Relaxed surfaces of Mn4NiSb4 (P63/mmc)

Miller indices refer to the conventional cell with roughly a = 8.4 Å, c = 5.7 Å. A slab's termination, or an adsorbate's site, needn't be the most stable one. Unless it was free, the lattice is the bulk crystal's, which may come from another functional.

A (10-11) slab (24 Mn, 6 Ni and 24 Sb atoms, net moment 92.6 μB), relaxed in r2SCAN with the first 18 atoms held:
54
Lattice="8.4148 0 0 4.2074 9.2965 0 0 0 26.3727" pbc="T T F"
Sb 2.03 3.561 11.665
Sb 6.385 3.561 11.665
Ni 4.207 8.176 11.691
Mn 2.104 0.728 12.068
Mn 6.311 0.728 12.068
Mn 4.207 5.376 12.068
Mn 8.415 5.376 12.068
Ni 4.207 2.576 12.445
Sb 6.385 7.191 12.472
Sb 10.444 7.191 12.472
Sb 4.207 0.605 14.007
Sb 8.415 0.672 13.954
Mn 2.104 2.52 14.331
Mn 6.311 2.52 14.331
Mn 4.207 7.168 14.331
Mn 8.415 7.168 14.331
Sb 4.207 4.368 14.708
Sb 8.415 4.435 14.655
Sb 6.282 8.935 6.988
Sb 10.548 8.935 6.988
Mn 8.415 1.431 7.46
Mn 4.207 1.632 7.497
Sb 2.016 3.451 7.613
Sb 6.399 3.451 7.613
Mn 6.303 6.249 7.615
Mn 10.527 6.249 7.615
Ni 4.207 4.623 7.656
Ni 8.415 8.469 8.254
Sb 8.415 6.272 9.452
Sb 4.207 6.378 9.454
Mn 8.415 3.539 9.642
Mn 4.207 3.513 9.826
Mn 6.293 8.243 9.765
Mn 10.536 8.243 9.765
Sb 8.415 0.827 10.124
Sb 4.207 0.763 10.243
Sb 6.343 7.252 16.157
Sb 10.486 7.252 16.157
Mn 4.207 9.014 16.632
Mn 8.415 9.003 16.638
Ni 8.415 2.998 16.69
Mn 2.122 4.426 16.728
Mn 6.292 4.426 16.728
Ni 4.207 5.952 16.704
Sb 2.124 1.573 17.006
Sb 6.291 1.573 17.006
Sb 8.415 4.523 18.727
Mn 4.207 1.713 18.763
Sb 4.207 4.519 18.841
Mn 6.277 6.53 18.836
Mn 10.553 6.53 18.836
Mn 8.415 1.672 18.852
Sb 4.207 8.301 19.348
Sb 8.415 8.271 19.306

A (20-21) slab (32 Mn, 8 Ni and 32 Sb atoms, net moment 122.3 μB), relaxed in r2SCAN with the first 30 atoms held:
72
Lattice="8.4148 0 0 4.2074 13.6522 0 0 0 26.6047" pbc="T T F"
Sb 8.415 2.41 11.433
Sb 4.207 2.364 11.505
Sb 6.385 9.167 11.541
Sb 10.444 9.167 11.541
Mn 2.104 0.496 11.762
Mn 6.311 0.496 11.762
Mn 4.207 7.322 11.762
Mn 8.415 7.322 11.762
Sb 2.03 5.476 11.982
Sb 6.385 5.476 11.982
Sb 4.207 12.279 12.019
Sb 8.415 12.233 12.091
Ni 4.207 4.805 13.046
Mn 2.104 2.936 13.302
Mn 6.311 2.936 13.302
Mn 4.207 9.762 13.302
Mn 8.415 9.762 13.302
Ni 8.415 1.068 13.559
Sb 8.415 7.291 14.514
Sb 2.178 0.396 14.622
Sb 6.237 0.396 14.622
Sb 4.207 7.245 14.586
Mn 2.104 5.377 14.843
Mn 6.311 5.377 14.843
Mn 4.207 12.203 14.843
Mn 8.415 12.203 14.843
Sb 8.415 3.508 15.1
Sb 6.385 10.357 15.064
Sb 10.444 10.357 15.064
Sb 4.207 3.462 15.172
Mn 4.285 13.278 7.798
Sb 6.716 3.965 7.919
Ni 4.498 4.906 8.062
Sb 4.276 10.682 8.137
Sb 2.168 4.112 8.191
Sb 8.453 10.909 8.352
Mn 8.593 2.263 8.749
Mn 4.309 2.389 8.679
Sb 4.042 7.281 8.741
Sb 2.264 0.559 8.827
Sb 8.615 7.33 8.788
Mn 6.397 9.067 8.782
Mn 10.524 9.168 8.817
Sb 6.347 0.598 8.889
Mn 6.33 6.241 9.358
Ni 8.486 13.041 9.715
Mn 8.621 4.791 10.018
Mn 6.302 11.663 10.124
Mn 10.597 11.68 10.116
Mn 4.047 4.824 10.35
Ni 4.212 10.148 10.673
Ni 4.2 9.371 15.901
Mn 8.26 1.057 16.262
Ni 8.478 5.635 16.43
Mn 4.396 1.077 16.549
Mn 10.461 7.833 16.484
Mn 6.385 7.873 16.461
Mn 6.336 13.288 17.26
Sb 2.313 5.415 17.825
Mn 10.607 10.371 17.79
Mn 6.263 10.473 17.834
Sb 8.629 12.207 17.81
Mn 8.54 3.499 17.916
Mn 4.391 3.636 17.887
Sb 6.292 5.494 17.865
Sb 4.056 12.251 17.915
Sb 4.25 8.623 18.33
Sb 8.422 8.837 18.333
Sb 6.356 1.771 18.374
Ni 8.702 1.002 18.549
Sb 2.53 1.901 18.686
Mn 8.533 6.303 19.013

A (21-31) slab (40 Mn, 10 Ni and 40 Sb atoms, net moment 153.1 μB), relaxed in r2SCAN with the first 36 atoms held:
90
Lattice="10.2043 0 0 3.0608 13.954 0 0 0 27.9523" pbc="T T F"
Sb 2.408 5.441 11.846
Sb 3.877 12.432 11.905
Mn 5 1.142 12.112
Mn 10.102 1.142 12.112
Mn 6.53 8.119 12.112
Mn 11.632 8.119 12.112
Sb 9.184 3.806 12.319
Sb 10.653 10.796 12.377
Ni 2.449 0.507 13.148
Sb 9.02 7.542 13.133
Sb 7.551 0.463 13.221
Mn 1.53 3.171 13.355
Mn 6.633 3.171 13.355
Mn 3.061 10.148 13.355
Mn 8.163 10.148 13.355
Sb 5.714 5.88 13.489
Ni 10.816 5.835 13.562
Sb 7.306 12.754 13.576
Sb 5.673 9.501 14.332
Sb 4.081 2.537 14.39
Mn 3.163 5.201 14.598
Mn 8.265 5.201 14.598
Mn 4.693 12.178 14.598
Mn 9.796 12.178 14.598
Sb 2.244 7.865 14.805
Sb 0.653 0.901 14.863
Ni 5.714 4.567 15.633
Sb 12.285 11.602 15.619
Sb 10.816 4.522 15.706
Mn 3.265 0.253 15.841
Mn 8.367 0.253 15.841
Mn 4.796 7.23 15.841
Mn 9.898 7.23 15.841
Ni 3.877 9.894 16.048
Sb 8.979 9.939 15.975
Sb 7.51 2.859 16.062
Sb 5.81 9.792 7.435
Sb 5.693 13.317 7.946
Mn 1.382 2.048 8.45
Sb 10.858 4.611 8.381
Mn 3.194 9.101 8.473
Sb 12.291 11.675 8.482
Mn 8.135 8.957 8.595
Ni 9.265 6.451 8.7
Ni 7.35 11.53 8.717
Sb 8.865 1.455 9.038
Sb 10.814 8.354 9.228
Sb 8.839 13.547 9.527
Mn 3.057 4.039 9.635
Mn 8.31 4.115 9.631
Mn 4.741 11.134 9.556
Mn 3.656 13.701 9.557
Sb 7.055 6.699 9.655
Mn 9.821 10.969 9.713
Sb 5.671 3.37 10.488
Ni 2.433 10.676 10.83
Mn 6.415 13.094 10.816
Mn 11.378 13.145 10.8
Mn 4.878 5.954 10.94
Mn 10.048 6.077 10.922
Sb 7.193 10.394 10.871
Sb 2.394 1.753 10.973
Sb 4.003 8.643 11.07
Ni 7.743 2.042 11.254
Sb 8.953 13.632 16.748
Sb 7.307 6.58 16.779
Mn 4.902 2.316 17.038
Mn 6.407 9.219 17.123
Mn 11.498 9.328 17.111
Mn 10.008 2.257 17.203
Sb 5.581 11.859 17.26
Sb 4.059 5.009 17.587
Ni 8.76 8.35 17.873
Sb 2.456 1.827 18.159
Mn 6.697 4.308 18.217
Sb 3.866 8.655 18.246
Mn 3.035 11.348 18.205
Mn 1.378 4.405 18.319
Ni 7.058 13.717 18.287
Mn 8.135 11.12 18.521
Sb 10.992 7.052 18.587
Sb 9.251 0.006 18.681
Mn 8.355 6.356 19.335
Sb 9.081 3.746 19.446
Mn 9.642 13.441 19.437
Mn 4.792 13.458 19.431
Sb 10.862 10.954 19.461
Sb 7.141 8.903 19.88
Mn 9.771 8.724 20.286
Sb 7.261 12.806 20.62

A (10-10) slab (16 Mn, 4 Ni and 16 Sb atoms, net moment 60.8 μB), relaxed in r2SCAN with the first 13 atoms held:
36
Lattice="5.7722 0 0 0 8.4148 0 0 0 27.6831" pbc="T T F"
Mn 0 2.104 11.955
Mn 2.886 2.104 11.955
Mn 0 6.311 11.955
Mn 2.886 6.311 11.955
Sb 1.443 4.207 13.17
Ni 4.329 4.207 13.17
Sb 1.443 0 13.256
Sb 4.329 2.03 14.427
Sb 4.329 6.385 14.427
Mn 0 0 15.599
Mn 2.886 0 15.599
Mn 0 4.207 15.599
Mn 2.886 4.207 15.599
Sb 4.329 2.065 7.146
Sb 4.329 6.35 7.146
Mn 2.961 4.207 8.305
Mn 5.698 4.207 8.305
Mn 2.939 0 8.371
Mn 5.719 0 8.371
Sb 1.443 2.158 9.37
Sb 1.443 6.257 9.37
Sb 4.329 4.207 10.684
Ni 1.443 0 10.751
Sb 4.329 0 10.803
Sb 1.443 2.025 16.754
Sb 1.443 6.39 16.754
Sb 4.329 0 17.854
Ni 1.443 4.207 17.987
Sb 4.329 4.207 18.128
Mn 0.021 2.066 19.313
Mn 2.865 2.066 19.313
Mn 0.021 6.348 19.313
Mn 2.865 6.348 19.313
Ni 4.329 0 20.214
Sb 1.443 4.207 20.544
Sb 1.443 0 20.624

A (21-30) slab (32 Mn, 8 Ni and 32 Sb atoms, net moment 123.4 μB), relaxed in r2SCAN with the first 31 atoms held:
72
Lattice="5.7722 0 0 0 22.2634 0 0 0 24.9194" pbc="T T F"
Mn 0 0.795 10.353
Mn 2.886 0.795 10.353
Mn 0 11.927 10.353
Mn 2.886 11.927 10.353
Sb 1.443 9.485 10.748
Sb 1.443 20.673 10.813
Ni 4.329 20.673 10.813
Sb 4.329 7.184 11.191
Sb 4.329 18.204 11.288
Mn 0 4.771 11.731
Mn 2.886 4.771 11.731
Mn 0 15.902 11.731
Mn 2.886 15.902 11.731
Sb 1.443 13.601 12.174
Sb 1.443 2.357 12.271
Ni 1.443 11.132 12.649
Sb 4.329 11.132 12.649
Sb 4.329 0.056 12.713
Mn 0 8.746 13.108
Mn 2.886 8.746 13.108
Mn 0 19.878 13.108
Mn 2.886 19.878 13.108
Sb 1.443 17.437 13.502
Sb 1.443 6.361 13.567
Ni 4.329 6.361 13.567
Sb 4.329 15.135 13.945
Sb 4.329 3.892 14.042
Mn 0 1.59 14.485
Mn 2.886 1.59 14.485
Mn 0 12.722 14.485
Mn 2.886 12.722 14.485
Sb 4.329 17.505 7.01
Sb 4.329 6.331 7.095
Ni 1.443 17.455 7.368
Mn 2.892 4.13 7.871
Mn 5.767 4.13 7.871
Mn 2.912 15.219 7.861
Mn 5.747 15.219 7.861
Sb 1.443 1.703 7.973
Sb 1.443 12.856 7.961
Ni 4.329 12.917 8.181
Sb 4.329 21.491 8.405
Sb 4.329 10.376 8.469
Mn 2.951 8.015 8.915
Mn 5.707 8.015 8.915
Mn 2.916 19.089 8.93
Mn 5.743 19.089 8.93
Sb 1.443 5.806 9.486
Sb 1.443 16.783 9.679
Sb 4.329 3.14 9.994
Ni 1.443 3.281 9.979
Sb 4.329 14.322 10.156
Sb 1.443 21.569 14.84
Sb 1.443 10.354 14.993
Sb 4.329 18.924 15.338
Ni 1.443 19.045 15.338
Sb 4.329 7.904 15.506
Mn 0.05 5.572 15.839
Mn 2.836 5.572 15.839
Mn 0.026 16.62 15.949
Mn 2.86 16.62 15.949
Ni 4.329 14.302 16.222
Sb 1.443 3.22 16.276
Sb 1.443 14.277 16.478
Sb 4.329 0.654 16.774
Sb 4.329 11.824 16.866
Mn 2.89 20.588 16.979
Mn 5.769 20.588 16.979
Mn 0.021 9.496 17.102
Mn 2.865 9.496 17.102
Sb 1.443 7.194 17.682
Sb 1.443 18.331 17.805

A (11-20) slab (24 Mn, 6 Ni and 24 Sb atoms, net moment 93.1 μB), relaxed in r2SCAN:
54
Lattice="5.7722 0 0 0 14.5748 0 0 0 27.0505" pbc="T T F"
Sb 1.443 8.583 7.184
Sb 4.329 13.248 7.178
Mn 2.89 10.948 7.548
Mn 5.768 10.948 7.548
Sb 1.443 4.855 9.128
Sb 4.329 2.41 9.211
Mn 2.956 0.003 9.264
Mn 5.702 0.003 9.264
Mn 0.019 7.231 9.298
Mn 2.867 7.231 9.298
Ni 4.329 4.982 9.395
Sb 1.443 12.317 9.438
Sb 4.329 9.599 9.462
Ni 1.443 9.741 9.495
Sb 1.443 1.2 11.28
Mn 0.01 3.626 11.32
Mn 2.876 3.626 11.32
Sb 4.329 13.425 11.398
Mn 0.002 10.94 11.48
Mn 2.884 10.94 11.48
Sb 4.329 6.061 11.571
Sb 1.443 8.406 11.558
Mn 0.004 0.05 13.525
Mn 2.882 0.05 13.525
Ni 1.443 2.437 13.525
Sb 4.329 2.468 13.525
Sb 1.443 4.926 13.525
Mn 0 7.254 13.525
Mn 2.886 7.254 13.525
Sb 4.329 9.575 13.525
Ni 4.329 12.075 13.525
Sb 1.443 12.201 13.525
Sb 4.329 6.061 15.479
Sb 1.443 8.406 15.493
Mn 0.002 10.94 15.571
Mn 2.884 10.94 15.571
Mn 0.01 3.626 15.73
Mn 2.876 3.626 15.73
Sb 4.329 13.425 15.652
Sb 1.443 1.2 15.77
Sb 4.329 9.599 17.588
Ni 1.443 9.741 17.556
Sb 1.443 12.317 17.613
Ni 4.329 4.982 17.655
Mn 2.956 0.003 17.787
Mn 5.702 0.003 17.787
Sb 4.329 2.41 17.84
Mn 0.019 7.231 17.753
Mn 2.867 7.231 17.753
Sb 1.443 4.855 17.923
Mn 2.89 10.948 19.502
Mn 5.768 10.948 19.502
Sb 1.443 8.583 19.867
Sb 4.329 13.248 19.872

A (11-21) slab (32 Mn, 8 Ni and 32 Sb atoms, net moment 122.4 μB), relaxed in r2SCAN with the first 30 atoms held:
72
Lattice="10.2043 0 0 -0.2044 10.2022 0 0 0 27.8801" pbc="T T F"
Sb 4.081 0.694 11.39
Ni 0.612 4.095 11.39
Sb 9.02 5.855 11.39
Sb 0.449 9.194 11.45
Mn 3.163 3.227 12.24
Mn 8.265 3.227 12.24
Mn 3.061 8.328 12.24
Mn 8.163 8.328 12.24
Sb 5.673 7.462 13.03
Sb 7.51 0.599 13.09
Sb 0.612 2.298 13.15
Ni 5.714 2.359 13.09
Sb 2.244 5.76 13.09
Mn 4.796 4.893 13.94
Mn 9.898 4.893 13.94
Mn 4.693 9.994 13.94
Mn 9.796 9.994 13.94
Sb 8.979 7.487 14.73
Sb 3.918 2.323 14.85
Sb 7.347 4.025 14.79
Ni 3.877 7.426 14.79
Sb 2.081 9.186 14.79
Mn 1.428 1.457 15.64
Mn 6.53 1.457 15.64
Mn 1.326 6.558 15.64
Mn 6.428 6.558 15.64
Sb 9.143 0.591 16.43
Sb 0.571 3.93 16.49
Ni 8.979 5.691 16.49
Sb 5.51 9.091 16.49
Mn 8.074 8.456 7.492
Sb 5.896 2.275 7.678
Sb 7.324 5.889 7.824
Sb 2.349 0.804 7.921
Sb 0.471 7.6 7.919
Ni 7.754 0.771 8.326
Mn 4.929 4.973 8.666
Mn 9.715 5.109 8.796
Mn 4.595 10.052 8.793
Mn 9.865 10.092 8.927
Sb 2.109 4.325 9.289
Mn 3.974 2.509 9.43
Ni 1.986 8.961 9.414
Sb 9.181 2.493 9.543
Sb 3.948 7.417 9.607
Sb 7.047 9.178 9.879
Mn 1.523 1.607 10.492
Mn 6.616 1.626 10.51
Mn 6.52 6.59 10.459
Mn 1.348 6.691 10.551
Sb 5.64 4.126 11.267
Sb 3.894 5.623 16.525
Mn 3.041 8.188 17.302
Mn 3.065 3.187 17.426
Mn 8.046 8.238 17.406
Mn 8.214 3.09 17.471
Ni 7.128 0.398 17.928
Sb 2.323 0.721 18.21
Sb 0.406 7.489 18.217
Sb 5.601 2.506 18.347
Sb 7.361 5.725 18.478
Mn 10.001 4.858 18.961
Mn 4.672 9.992 19.04
Mn 9.795 10.125 18.997
Mn 4.663 5.162 19.097
Ni 2.172 8.823 19.455
Sb 9.482 2.421 19.997
Sb 2.28 3.877 19.998
Sb 7.385 9.093 20.002
Mn 1.864 6.457 20.245
Mn 7.072 1.482 20.33
Sb 4.215 7.626 20.293
